Relaxed surfaces of Li17MnN6 (Pmmm)

Miller indices refer to the conventional cell with roughly a = 10.9 Å, b = 6.3 Å, c = 3.8 Å. A slab's termination, or an adsorbate's site, needn't be the most stable one. Unless it was free, the lattice is the bulk crystal's, which may come from another functional.

A (101) slab (102 Li, 6 Mn and 36 N atoms, net moment 1.6 μB), relaxed in r2SCAN with the first 56 atoms held:
144
Lattice="6.2995 0 0 0 23.1197 0 0 0 25.1176" pbc="T T F"
N 0 1.268 10.753
Li 2.128 1.268 10.753
Li 4.171 1.268 10.753
Li 3.15 7.048 10.753
N 0 12.828 10.753
Li 2.128 12.828 10.753
Li 4.171 12.828 10.753
Li 3.15 18.608 10.753
Li 0 5.299 11.367
Li 1.081 11.054 11.375
N 3.15 11.098 11.36
Li 5.219 11.054 11.375
Li 0 16.859 11.367
Li 1.081 22.614 11.375
Li 5.219 22.614 11.375
N 3.15 22.658 11.36
Li 3.15 3.584 11.968
N 0 9.384 11.962
Li 2.11 9.37 11.966
Li 4.189 9.37 11.966
Li 3.15 15.144 11.968
N 0 20.943 11.962
Li 2.11 20.93 11.966
Li 4.189 20.93 11.966
Mn 0 1.902 12.559
Li 1.038 7.682 12.559
N 3.15 7.682 12.559
Li 5.262 7.682 12.559
Mn 0 13.462 12.559
Li 1.038 19.242 12.559
N 3.15 19.242 12.559
Li 5.262 19.242 12.559
Li 3.15 0.22 13.149
Li 3.15 11.78 13.149
N 0 5.98 13.156
Li 2.11 5.994 13.151
Li 4.189 5.994 13.151
N 0 17.54 13.156
Li 2.11 17.554 13.151
Li 4.189 17.554 13.151
Li 1.081 4.31 13.742
Li 5.219 4.31 13.742
Li 1.081 15.87 13.742
Li 5.219 15.87 13.742
N 3.15 4.266 13.758
Li 0 10.065 13.751
N 3.15 15.825 13.758
Li 0 21.625 13.751
N 0 2.536 14.365
Li 2.128 2.536 14.365
Li 4.171 2.536 14.365
Li 3.15 8.316 14.365
N 0 14.096 14.365
Li 2.128 14.096 14.365
Li 4.171 14.096 14.365
Li 3.15 19.876 14.365
Li 4.553 10.967 6.757
Li 1.303 20.344 6.823
Li 4.053 22.933 7.113
Li 1.398 23.03 7.067
Li 1.957 11.249 7.231
Li 0.843 9.4 7.295
Li 1.576 6.91 7.4
N 0.04 11.212 7.506
N 3.237 9.888 7.744
N 2.685 21.698 7.669
Li 4.186 7.948 7.768
Li 0.151 15.385 7.842
Li 4.965 21.026 7.829
Li 0.176 3.911 7.9
N 5.834 22.979 7.922
Li 4.821 18.661 8.272
N 0.137 19.79 8.31
N 0.058 7.958 8.369
Li 5.235 9.727 8.367
Li 3.281 13.872 8.423
Li 2.816 2.201 8.47
Li 2.452 19.763 8.565
Li 0.857 21.578 8.615
N 2.975 6.635 8.847
Li 2.234 8.489 8.818
Li 0.971 17.999 8.755
Mn 6.142 1.187 8.932
Li 5.029 6.187 8.905
Mn 6.257 12.359 8.859
N 3.126 17.984 9.012
Li 2.633 4.772 9.328
Li 0.975 6.407 9.302
Li 4.499 16.664 9.345
Li 3.137 10.695 9.48
N 0.107 16.142 9.521
Li 2.256 16.308 9.508
Li 3.221 22.214 9.464
N 0.057 4.704 9.556
Li 4.842 3.597 9.954
N 3.064 2.883 10.168
Li 6.252 8.614 10.187
N 3.151 14.454 10.164
Li 1.118 14.606 10.174
Li 5.171 14.685 10.164
Li 6.174 20.047 10.197
Li 1.081 3.239 10.267
Li 5.248 0.673 14.912
Li 5.249 12.237 14.913
N 3.24 0.95 15.001
Li 0.068 6.41 15.039
N 3.241 12.507 15
Li 0.068 17.971 15.037
Li 1.357 0.418 15.138
Li 1.353 11.986 15.131
Li 3.044 16.308 15.65
Li 3.044 4.749 15.652
Li 3.898 10.628 15.724
N 6.224 10.674 15.656
Li 3.897 22.184 15.725
N 6.224 22.235 15.657
Li 4.244 18.499 16.047
Li 4.244 6.942 16.053
Li 1.584 9.724 16.119
Li 1.579 21.275 16.122
Mn 0.002 2.929 16.217
N 3.269 8.775 16.184
Li 5.384 8.918 16.244
Mn 0.001 14.494 16.213
N 3.268 20.334 16.187
Li 5.384 20.474 16.248
Li 1.894 7.289 16.41
Li 1.895 18.846 16.41
Li 3.229 1.738 16.72
Li 3.225 13.3 16.719
N 6.105 6.921 16.893
N 6.105 18.482 16.893
Li 6.115 0.072 17.238
N 3.019 5.885 17.151
Li 6.118 11.638 17.235
N 3.019 17.445 17.151
Li 1.226 5.439 17.502
Li 1.226 16.991 17.498
Li 4.823 5.475 17.624
Li 4.824 17.033 17.622
Li 3.605 7.72 17.827
Li 3.613 19.276 17.826
Li 0.464 7.787 18.346
Li 0.478 19.329 18.351

A (101) slab (102 Li, 6 Mn and 36 N atoms), relaxed in r2SCAN with the first 64 atoms held:
144
Lattice="6.2995 0 0 0 23.1197 0 0 0 24.5106" pbc="T T F"
Li 1.081 4.31 10.13
N 3.15 4.266 10.145
Li 5.219 4.31 10.13
Li 0 10.065 10.139
N 3.15 15.825 10.145
Li 1.081 15.87 10.13
Li 5.219 15.87 10.13
Li 0 21.625 10.139
N 0 2.536 10.753
Li 2.128 2.536 10.753
Li 4.171 2.536 10.753
Li 3.15 8.316 10.753
N 0 14.096 10.753
Li 2.128 14.096 10.753
Li 4.171 14.096 10.753
Li 3.15 19.876 10.753
Li 1.081 0.762 11.375
N 3.15 0.807 11.36
Li 5.219 0.762 11.375
Li 0 6.567 11.367
Li 1.081 12.322 11.375
Li 5.219 12.322 11.375
N 3.15 12.366 11.36
Li 0 18.127 11.367
Li 3.15 4.852 11.968
Li 2.11 10.638 11.966
Li 4.189 10.638 11.966
N 0 10.652 11.962
Li 3.15 16.412 11.968
N 0 22.212 11.962
Li 2.11 22.198 11.966
Li 4.189 22.198 11.966
Mn 0 3.17 12.559
Li 1.038 8.95 12.559
N 3.15 8.95 12.559
Li 5.262 8.95 12.559
Mn 0 14.73 12.559
Li 1.038 20.51 12.559
N 3.15 20.51 12.559
Li 5.262 20.51 12.559
Li 3.15 1.488 13.149
Li 3.15 13.048 13.149
N 0 7.248 13.156
Li 2.11 7.262 13.151
Li 4.189 7.262 13.151
N 0 18.808 13.156
Li 2.11 18.822 13.151
Li 4.189 18.822 13.151
Li 1.081 5.578 13.742
Li 5.219 5.578 13.742
Li 1.081 17.138 13.742
Li 5.219 17.138 13.742
N 3.15 5.534 13.758
Li 0 11.333 13.751
N 3.15 17.093 13.758
Li 0 22.893 13.751
N 0 3.804 14.365
Li 2.128 3.804 14.365
Li 4.171 3.804 14.365
Li 3.15 9.584 14.365
N 0 15.364 14.365
Li 2.128 15.364 14.365
Li 4.171 15.364 14.365
Li 3.15 21.144 14.365
Li 1.235 10.13 6.74
Li 5.064 21.689 6.741
Li 4.795 1.141 6.841
Li 1.503 12.703 6.841
Li 2.133 0.969 6.892
Li 4.164 12.53 6.892
Li 2.966 7.181 7.183
Li 3.328 18.739 7.183
N 0.326 0.97 7.523
N 5.972 12.531 7.524
N 2.767 11.341 7.561
N 3.531 22.899 7.56
Li 5.042 10.696 7.723
Li 1.256 22.255 7.724
Li 6.283 5.05 7.875
Li 0.019 16.612 7.874
N 0.245 9.475 8.33
N 6.053 21.034 8.331
Li 3.277 3.582 8.419
Li 0.969 11.308 8.444
Li 3.021 15.143 8.419
Li 5.329 22.867 8.444
Li 2.466 9.482 8.486
Li 3.832 21.042 8.485
Li 4.991 8.317 8.554
Li 1.307 19.876 8.556
Mn 6.163 13.689 8.85
Mn 0.137 2.128 8.85
N 3.15 7.638 8.929
Li 0.94 7.715 8.893
N 3.149 19.198 8.929
Li 5.357 19.275 8.892
Li 3.033 0.381 9.385
Li 4.404 6.212 9.444
Li 3.265 11.941 9.385
Li 1.896 17.772 9.446
N 0.084 5.896 9.522
Li 2.185 5.996 9.544
N 6.215 17.456 9.522
Li 4.114 17.555 9.543
Li 5.262 1.973 14.925
Li 5.261 13.533 14.924
N 3.241 2.192 14.984
Li 0.119 7.693 14.997
N 3.24 13.752 14.985
Li 0.119 19.252 14.997
Li 1.324 1.744 15.085
Li 1.323 13.304 15.087
Li 3.018 6.137 15.641
Li 3.019 17.698 15.641
Li 4.049 0.268 15.695
N 6.243 0.412 15.65
Li 4.048 11.828 15.695
N 6.243 11.972 15.65
Li 4.301 8.309 16.042
Li 4.302 19.87 16.043
Li 1.674 11.133 16.101
Li 1.674 22.693 16.101
Mn 0.004 4.296 16.201
N 3.297 10.043 16.203
Mn 0.003 15.856 16.201
N 3.297 21.603 16.203
Li 5.568 10.13 16.342
Li 5.569 21.69 16.343
Li 1.742 8.777 16.596
Li 1.742 20.337 16.594
Li 3.262 2.885 16.718
Li 3.263 14.445 16.718
N 6.128 8.191 16.771
N 6.128 19.75 16.771
N 3.038 7.333 17.188
N 3.039 18.893 17.188
Li 6.158 1.353 17.25
Li 6.157 12.913 17.25
Li 4.9 6.914 17.585
Li 1.179 6.996 17.6
Li 4.9 18.475 17.586
Li 1.179 18.557 17.6
Li 3.646 9.128 17.914
Li 3.643 20.689 17.915
